Orthorhombic BaPtGaSnGe from first principles

BaPtGaSnGe was built from BaPtGaSn2 (I4mm; itself a constructed crystal) by making a 2 + 2 superlattice of Sn and Ge (110) planes (on the ordered crystal's own axes).

How was it computed?
The geometry is from r2SCAN (500 eV cutoff) under symmetry constraints. Values from the hybrid HSE06, PBEsol and the machine-learned potential MACE-MPA-0 follow a separate relaxation.

Computing times, on virtual CPUs of a shared AMD EPYC server
Method | k-points | One run
r2SCAN | 6×6×3 | 3.8 min on 2 CPUs
PBEsol | 6×6×3 | 3.1 min on 2 CPUs
r2SCAN+SOC | 6×6×3 | 2.4 min on 8 CPUs
HSE06 | 6×6×3 | 2.1 min on 16 CPUs
MACE-MPA-0 | n/a | under 1 s on 1 CPU
One run is the wall time to compute the 20-atom cell from scratch, at fixed geometry with those k-points, plus any analysis of its bands, orbitals and charges, which differs between methods.

HSE06 tends to make a metal's bands too wide and its moments too large, so a GGA is often nearer to measurement. The density of states is a broadened average over interpolated bands, and can be 20% or more from the value at the Fermi level itself.

Where are the atoms?
data_BaPtGaSnGe
_symmetry_space_group_name_H-M 'Amm2'
_symmetry_Int_Tables_number 38
_cell_length_a 13.31
_cell_length_b 6.639
_cell_length_c 10.639
_cell_angle_alpha 90
_cell_angle_beta 90
_cell_angle_gamma 90
loop_
_atom_site_label
_atom_site_fract_x
_atom_site_fract_y
_atom_site_fract_z
Ga1 0.2601 0 0.5926
Ga2 0.5 0 0.0963
Ga3 0 0 0.0907
Ge1 0.3811 0.2502 0.246
Sn1 0.1308 0.249 0.2472
Ba1 0.2594 0 0.9991
Ba2 0.5 0 0.4992
Ba3 0 0 0.5005
Pt1 0.2661 0 0.3557
Pt2 0.5 0 0.8509
Pt3 0 0 0.86

What is known of its stability?
At 0 K, MACE-MPA-0 finds no imaginary vibration in a supercell of 80 atoms.

What does the calculation predict?
Property | r2SCAN | HSE06 | PBEsol | MACE-MPA-0
Formation energy (eV/atom) | −0.710 | −0.727 | −0.709 | −0.666
Volume per atom (Å³) | 23.50 | 23.45 | 22.89 | 24.06
Bulk modulus (GPa) | n/a | n/a | n/a | 63
Density of states within 0.4 eV of E_F (states/eV per atom) | 0.34 | 0.29 | 0.36 | n/a

It has no band gap in r2SCAN, and the states at the Fermi level are mainly Ga p, Sn p and Ge p. It has none in HSE06 either.